Relaxed point defects in ZrSi2O6 (C2/c)

Each is one defect in a periodic cell, named by the atoms that it adds and removes. Nearby atoms may have rearranged, and its site needn't be the most stable one. Unless it was free, the lattice is the bulk crystal's, which may come from another functional.

One interstitial Sb atom (O48SbSi16Zr8, charge -3), loosely relaxed in r2SCAN:
73
Lattice="-9.9006 0 0.0098 -1.7624 9.2017 5.076 1.7624 9.2017 -5.076" pbc="T T T"
O -4.467 9.246 -4.85
O -6.907 8.873 -4.474
Sb 0.738 7.225 -3.896
Si -1.536 8.525 -3.805
Si -5.486 8.587 -3.769
Zr 1.307 10.116 -3.839
O -7.007 11.444 -3.794
O -5.191 7.009 -3.589
O -0.462 9.559 -2.873
O -2.733 8.961 -2.653
O -0.649 13.268 -2.363
O -0.689 4.687 -2.342
O -5.497 9.268 -2.298
O -3.158 5.255 -1.873
O -3.067 14.237 -1.889
O -8.012 9.844 -1.737
O -3.087 11.35 -1.514
Zr -4.521 3.52 -1.358
Si -1.488 14.254 -1.39
Si -1.633 5.502 -1.273
Zr 0.405 8.282 -1.329
Si -2.576 9.822 -1.295
Si -7.478 14.544 -1.313
Si -7.53 5.31 -1.203
O -1.185 7.022 -1.157
Si -6.484 9.923 -1.19
Zr -4.506 12.678 -1.25
O -6.005 2.256 -1.126
O -8.021 6.809 -1.05
O -5.993 11.438 -0.927
O -5.958 5.138 -0.692
O -5.941 14.345 -0.74
O -1.1 9.785 -0.541
O -8.418 4.383 -0.201
O -8.449 13.814 -0.218
O -3.548 9.212 -0.133
O -1.508 13.611 0.108
O -1.594 4.93 0.235
O -6.42 9.115 0.214
O -3.974 3.98 0.614
O -3.992 13.234 0.717
O -1.71 2.449 0.816
O -8.934 8.662 0.775
O -4.164 16.31 0.851
O -3.97 6.924 0.997
Si -2.395 3.824 1.116
O -8.965 11.609 1.117
Si -8.429 13.116 1.247
Zr -5.436 14.97 1.21
Si -8.364 3.767 1.293
Zr -5.416 5.634 1.259
Si -7.404 8.432 1.313
Si -3.427 8.424 1.27
Si -2.466 13.07 1.327
Zr -0.506 10.23 1.368
O -6.894 6.911 1.553
O -1.986 11.566 1.606
O -1.892 8.575 1.841
O -6.876 13.245 1.789
O -6.818 3.987 1.859
O -9.311 4.607 2.324
O -4.386 9.089 2.397
O -9.327 13.871 2.376
O -7.282 9.197 2.737
O -9.763 9.749 3.293
O -2.652 6.498 3.412
O -4.801 11.471 3.398
O -9.657 6.876 3.641
Si -8.224 9.909 3.846
Si -4.245 9.983 3.756
Zr -1.405 8.036 3.907
O -2.665 9.852 4.18
O -5.188 9.407 4.937

One interstitial Sb atom (O48SbSi16Zr8, charge -1), loosely relaxed in r2SCAN:
73
Lattice="-9.9006 0 0.0098 -1.7624 9.2017 5.076 1.7624 9.2017 -5.076" pbc="T T T"
O -4.497 9.426 -4.854
O -6.868 8.768 -4.367
Si -1.75 8.595 -3.804
Zr 1.297 10.093 -3.82
Si -5.351 8.68 -3.712
O -7.025 11.33 -3.73
O -4.892 7.142 -3.605
O -0.375 8.958 -3.046
O -2.824 9.181 -2.722
O -0.583 4.688 -2.33
O -0.634 13.585 -2.301
O -5.483 9.314 -2.247
O -3.091 5.203 -1.855
O -3.121 14.306 -1.864
O -8.038 9.72 -1.749
O -3.017 11.441 -1.439
Si -1.565 14.536 -1.375
Zr -4.445 3.536 -1.315
Zr -9.427 8.064 -1.288
Si -2.566 9.898 -1.275
Si -7.444 14.494 -1.323
O -5.966 2.301 -1.24
Si -7.535 5.065 -1.187
Si -1.57 5.402 -1.239
Si -6.517 9.944 -1.162
Zr -4.509 12.688 -1.23
O -1.165 6.943 -1.131
O -8.17 6.516 -0.962
O -6.043 11.468 -0.922
O -5.957 5.072 -0.687
O -1.028 9.765 -0.695
O -5.898 14.39 -0.72
O -8.388 4.1 -0.215
O -3.522 9.229 -0.16
O -8.369 13.741 -0.209
O -1.505 4.708 0.215
O -6.439 9.117 0.226
O -1.492 14.094 0.208
O -3.949 3.972 0.68
O -8.935 8.59 0.737
O -3.912 13.272 0.713
O -3.957 6.926 0.95
O -8.748 11.469 1.037
O -3.832 16.224 1.046
Zr -5.413 5.632 1.25
Si -3.415 8.424 1.242
Zr -0.43 10.253 1.234
Si -8.303 13.004 1.234
Zr -5.33 14.927 1.231
Sb -9.858 16.244 1.196
O -1.835 2.339 1.281
Si -8.331 3.649 1.327
Si -2.398 3.827 1.255
Si -7.403 8.406 1.322
Si -2.364 13.199 1.282
O -1.781 11.71 1.372
O -6.892 6.892 1.537
O -1.865 8.646 1.765
O -6.772 13.281 1.796
O -6.786 3.91 1.862
O -9.261 4.517 2.335
O -4.366 9.13 2.356
O -9.301 13.615 2.39
O -7.314 9.151 2.753
O -9.781 9.804 3.256
O -2.892 6.835 3.436
O -9.669 6.81 3.535
O -4.727 11.458 3.52
Zr -11.202 8.086 3.785
Si -4.249 9.932 3.752
Si -8.234 9.98 3.789
O -2.693 9.807 4.281
O -5.221 9.301 4.893

One interstitial Sb atom (O48SbSi16Zr8, charge +1), loosely relaxed in r2SCAN:
73
Lattice="-9.9006 0 0.0098 -1.7624 9.2017 5.076 1.7624 9.2017 -5.076" pbc="T T T"
O -4.721 9.284 -4.843
O -7.183 8.674 -4.293
Si -1.616 8.474 -3.822
Si -5.624 8.505 -3.748
Zr -8.567 10.317 -3.685
O -5.105 6.979 -3.637
O -0.431 11.478 -3.575
O -0.094 8.636 -3.197
O -2.637 9.135 -2.746
O -0.622 4.612 -2.284
O -5.519 9.182 -2.284
O -0.649 13.716 -2.262
O -3.11 5.216 -1.769
O -3.131 14.409 -1.795
O -8.002 9.644 -1.726
O -7.975 6.798 -1.51
O -3.022 11.411 -1.459
Si -7.472 5.296 -1.287
Si -2.582 9.859 -1.309
Si -7.418 14.614 -1.26
Zr -4.521 3.56 -1.23
Si -1.575 5.303 -1.174
Zr 0.429 8.035 -1.237
Si -6.458 9.855 -1.153
Sb 0.427 11.988 -1.232
Zr -4.521 12.685 -1.229
Si -1.625 14.616 -1.2
O -6.025 2.301 -1.1
O -1.049 16.104 -1.15
O -1.076 6.808 -0.953
O -6.015 11.406 -1.001
O -5.936 5.213 -0.692
O -1.037 9.649 -0.737
O -5.912 14.407 -0.666
O -8.422 4.603 -0.175
O -3.522 9.188 -0.178
O -8.394 13.715 -0.197
O -1.536 4.518 0.249
O -6.405 9.129 0.284
O -1.523 13.932 0.257
O -8.95 8.636 0.734
O -3.982 13.226 0.739
O -4.075 4.071 0.766
O -8.877 2.403 1.142
O -8.606 11.474 1.107
O -3.807 16.13 1.082
O -3.942 6.985 1.175
Zr -0.478 10.319 1.226
Si -2.559 3.833 1.284
Si -8.358 3.919 1.282
Zr -5.461 5.731 1.305
Si -3.42 8.509 1.286
Si -8.244 13.031 1.331
Si -2.447 13.125 1.337
Zr -5.344 14.932 1.31
Si -7.429 8.469 1.359
O -7.004 6.922 1.53
O -1.926 11.61 1.482
O -1.86 8.676 1.831
O -6.729 13.272 1.85
O -6.823 4.025 1.879
O -9.283 4.725 2.36
O -4.32 9.291 2.381
O -9.27 13.708 2.369
O -7.353 9.196 2.793
O -9.833 9.855 3.251
O -4.775 11.51 3.714
O -9.757 6.9 3.762
Zr -1.333 8.239 3.84
Si -4.269 9.983 3.836
Si -8.295 9.977 3.854
O -2.732 9.856 4.439
O -5.214 9.202 4.896

One interstitial Sb atom (O48SbSi16Zr8, charge +3), loosely relaxed in r2SCAN:
73
Lattice="-9.9006 0 0.0098 -1.7624 9.2017 5.076 1.7624 9.2017 -5.076" pbc="T T T"
O -4.809 9.252 -4.8
O -7.273 8.399 -4.297
Si -1.651 8.483 -3.843
Zr -8.574 10.34 -3.794
Si -5.673 8.426 -3.715
O -5.144 6.917 -3.614
O -0.179 11.556 -3.62
O -0.047 8.469 -3.256
O -2.532 9.212 -2.714
O -0.54 4.85 -2.507
O -0.562 13.867 -2.431
O -5.66 9.129 -2.273
O -3.06 5.2 -1.879
O -3.091 14.423 -1.864
O -8.111 9.79 -1.787
O -8.094 6.839 -1.599
O -2.993 11.515 -1.47
Si -1.553 14.514 -1.355
Si -7.446 14.559 -1.375
Zr -4.458 3.518 -1.296
Si -7.429 5.352 -1.288
Si -1.545 5.388 -1.277
Si -2.537 9.987 -1.296
Zr -4.552 12.731 -1.341
Si -6.557 9.948 -1.196
O -5.994 2.289 -1.062
Zr 0.344 8.284 -1.061
O -6.045 11.473 -1.139
O -1.056 6.907 -1.033
O -0.974 16.01 -0.959
O -5.896 5.259 -0.777
O -5.918 14.414 -0.768
O -0.984 9.871 -0.682
O -8.396 4.585 -0.266
O -3.486 9.257 -0.211
O -8.417 13.886 -0.233
O -1.435 4.539 0.089
O -1.499 13.807 0.149
O -6.503 9.302 0.279
O -3.954 4.054 0.667
O -4.016 13.224 0.671
O -8.954 8.663 0.84
O -8.816 2.329 1.035
O -3.831 16.143 1.041
O -3.855 6.968 1.081
O -8.85 11.615 1.083
Si -8.327 3.865 1.191
Si -2.409 3.887 1.22
Zr -5.378 5.723 1.226
Si -3.411 8.509 1.213
Si -8.272 13.103 1.173
Zr -5.383 14.892 1.221
Zr -0.458 10.392 1.317
Si -2.513 13.076 1.254
Sb -0.635 15.723 1.324
O -6.899 6.975 1.405
Si -7.379 8.512 1.39
O -1.993 11.6 1.542
O -6.785 4.032 1.755
O -1.846 8.66 1.774
O -6.769 13.229 1.786
O -9.254 13.952 2.238
O -9.283 4.595 2.281
O -4.33 9.191 2.358
O -7.336 9.166 2.858
O -9.825 9.861 3.294
O -9.715 6.884 3.534
O -4.709 11.479 3.603
Zr -11.136 8.213 3.676
Si -4.243 9.948 3.778
Si -8.27 9.972 3.91
O -2.699 9.76 4.373
O -5.188 9.258 4.908

One interstitial Sb atom (O48SbSi16Zr8, charge -2, atomic moments summing to 0.5 μB), loosely relaxed in r2SCAN:
73
Lattice="-9.9006 0 0.0098 -1.7624 9.2017 5.076 1.7624 9.2017 -5.076" pbc="T T T"
O -4.379 9.292 -4.882
O -6.793 8.984 -4.526
Sb -8.554 7.052 -3.802
Si -5.403 8.672 -3.776
Si -1.804 8.659 -3.821
Zr -8.561 10.047 -3.802
O -7.076 11.442 -3.72
O -5.015 7.106 -3.592
O -0.431 9.013 -3.058
O -2.852 9.224 -2.703
O -0.606 4.621 -2.352
O -0.601 13.5 -2.356
O -5.516 9.325 -2.302
O -3.094 5.211 -1.857
O -3.084 14.271 -1.87
O -8.062 9.808 -1.713
O -3.037 11.442 -1.383
Si -1.515 14.395 -1.368
Zr -4.455 3.52 -1.335
Si -1.556 5.373 -1.258
Zr -9.433 8.091 -1.323
Si -7.428 14.562 -1.303
O -5.949 2.263 -1.185
Si -7.474 5.174 -1.181
Si -2.572 9.903 -1.248
Si -6.52 9.952 -1.187
Zr -4.522 12.708 -1.22
O -1.138 6.9 -1.102
O -7.986 6.666 -0.976
O -6.029 11.469 -0.92
O -5.901 5.08 -0.68
O -1.036 9.764 -0.678
O -5.886 14.411 -0.707
O -8.37 4.246 -0.207
O -8.371 13.803 -0.208
O -3.509 9.19 -0.144
O -1.485 13.736 0.121
O -1.495 4.652 0.182
O -6.412 9.112 0.194
O -3.949 3.948 0.655
O -8.91 8.592 0.749
O -3.955 13.26 0.732
O -3.904 6.895 0.994
O -3.931 16.293 1.033
O -8.839 11.546 1.052
O -1.881 2.266 1.192
Si -2.391 3.757 1.201
Si -8.329 13.059 1.231
Si -8.344 3.736 1.323
Zr -5.374 5.619 1.264
Si -7.373 8.403 1.295
Si -3.381 8.402 1.264
Zr -10.326 10.211 1.28
Si -2.409 13.066 1.291
Zr -5.367 14.956 1.253
O -6.84 6.897 1.547
O -1.903 11.555 1.483
O -1.842 8.595 1.804
O -6.782 13.264 1.785
O -6.789 3.942 1.869
O -9.245 4.642 2.329
O -4.346 9.098 2.37
O -9.252 13.734 2.399
O -7.252 9.174 2.713
O -9.721 9.777 3.236
O -2.799 6.699 3.53
O -4.721 11.469 3.456
O -9.626 6.884 3.617
Si -4.23 9.955 3.739
Si -8.183 9.926 3.797
Zr -11.217 8.094 3.886
O -2.683 9.823 4.255
O -5.227 9.345 4.87

One interstitial Sb atom (O48SbSi16Zr8, atomic moments summing to 0.6 μB), loosely relaxed in r2SCAN:
73
Lattice="-9.9006 0 0.0098 -1.7624 9.2017 5.076 1.7624 9.2017 -5.076" pbc="T T T"
O -4.631 9.355 -4.854
O -7.064 8.705 -4.309
Si -1.692 8.55 -3.846
Zr 1.287 10.279 -3.782
O -6.983 11.367 -3.759
Si -5.496 8.6 -3.733
O -0.094 11.638 -3.692
O -5.021 7.062 -3.642
O -0.203 8.823 -3.215
O -2.686 9.209 -2.748
O -0.586 4.646 -2.326
O -5.5 9.241 -2.264
O -0.62 13.742 -2.294
O -3.094 5.197 -1.855
O -8.032 9.707 -1.789
O -3.141 14.325 -1.845
O -2.982 11.456 -1.452
Zr -4.437 3.512 -1.282
Si -1.569 5.396 -1.257
Zr -9.404 8.035 -1.295
Si -2.51 9.918 -1.3
Si -7.441 14.481 -1.326
Si -1.61 14.608 -1.347
O -5.972 2.283 -1.184
Si -7.485 5.097 -1.172
O -1.137 6.936 -1.174
Si -6.505 9.913 -1.176
Zr -4.501 12.675 -1.241
O -6.031 11.441 -0.968
O -8.07 6.564 -0.933
O -5.918 5.07 -0.683
O -0.961 9.766 -0.748
O -5.902 14.376 -0.723
O -8.368 4.126 -0.24
O -3.464 9.236 -0.188
O -8.358 13.713 -0.21
O -1.492 4.742 0.216
O -6.444 9.12 0.227
O -1.5 14.099 0.225
O -3.947 4.014 0.705
O -8.935 8.581 0.728
O -3.927 13.255 0.708
O -3.94 6.945 0.959
O -3.856 16.197 1.042
O -8.76 11.472 1.094
Si -3.4 8.446 1.223
Zr -0.426 10.234 1.223
Si -8.274 12.99 1.24
Zr -5.357 14.916 1.233
Sb -9.947 15.988 1.21
Si -8.294 3.696 1.309
Si -2.409 3.936 1.285
Zr -5.406 5.663 1.261
Si -7.406 8.412 1.329
O -1.787 11.687 1.342
Si -2.389 13.17 1.282
O -6.89 6.903 1.564
O -1.847 8.625 1.767
O -6.754 13.238 1.814
O -6.763 3.937 1.852
O -9.254 4.533 2.315
O -4.332 9.191 2.327
O -9.27 13.733 2.353
O -7.338 9.164 2.757
O -9.815 9.794 3.257
O -3.006 6.943 3.53
O -9.707 6.794 3.553
O -4.69 11.465 3.583
Zr -1.306 8.081 3.761
Si -4.247 9.921 3.761
Si -8.267 9.969 3.805
O -2.714 9.756 4.373
O -5.249 9.267 4.859

One interstitial Sb atom (O48SbSi16Zr8, charge +2, atomic moments summing to 0.6 μB), loosely relaxed in r2SCAN:
73
Lattice="-9.9006 0 0.0098 -1.7624 9.2017 5.076 1.7624 9.2017 -5.076" pbc="T T T"
O -4.679 9.229 -4.856
O -7.169 8.637 -4.339
Si -1.65 8.511 -3.863
Zr 1.322 10.334 -3.808
Si -5.606 8.511 -3.746
O -5.146 6.972 -3.589
O -0.193 11.553 -3.586
O -0.087 8.635 -3.269
O -2.576 9.23 -2.753
O -0.604 4.565 -2.351
O -5.564 9.242 -2.313
O -0.613 13.829 -2.345
O -3.083 5.197 -1.83
O -8.07 9.765 -1.816
O -3.14 14.383 -1.805
O -7.937 6.832 -1.548
O -3.034 11.462 -1.418
Zr -4.451 3.501 -1.261
Si -2.536 9.936 -1.304
Zr -4.567 12.702 -1.271
Si -7.469 14.514 -1.294
Si -1.609 14.517 -1.298
Si -7.409 5.317 -1.235
Si -1.549 5.31 -1.238
Zr 0.381 8.187 -1.208
Si -6.534 9.938 -1.215
O -5.983 2.26 -1.114
O -1.016 6.826 -1.086
O -6.087 11.478 -1.056
O -1.081 16.033 -0.985
O -5.878 5.183 -0.727
O -0.977 9.79 -0.724
O -5.934 14.399 -0.703
O -8.405 4.628 -0.187
O -3.453 9.153 -0.224
O -8.415 13.77 -0.18
O -1.481 4.58 0.196
O -6.461 9.208 0.22
O -1.505 13.813 0.217
O -3.979 4.009 0.725
O -8.942 8.6 0.744
O -4.015 13.208 0.713
O -8.826 2.353 1.054
O -3.871 6.922 1.137
O -8.816 11.513 1.12
O -3.872 16.173 1.058
Si -8.344 3.873 1.249
Si -3.395 8.459 1.227
Si -8.266 13.006 1.238
Si -2.437 3.872 1.295
Zr -5.39 5.67 1.272
Si -7.385 8.458 1.317
Zr -0.44 10.271 1.267
Si -2.515 13.004 1.306
Zr -5.39 14.92 1.272
Sb -0.441 15.555 1.267
O -6.909 6.922 1.407
O -1.964 11.511 1.424
O -6.802 4.01 1.819
O -1.838 8.6 1.8
O -6.766 13.21 1.831
O -9.3 4.582 2.348
O -4.319 9.209 2.323
O -9.276 13.814 2.327
O -7.326 9.152 2.768
O -9.802 9.79 3.267
O -9.763 6.828 3.629
O -4.693 11.479 3.6
Zr -11.161 8.187 3.752
Si -8.243 9.935 3.848
Si -4.245 9.939 3.758
O -2.709 9.766 4.359
O -5.216 9.241 4.856
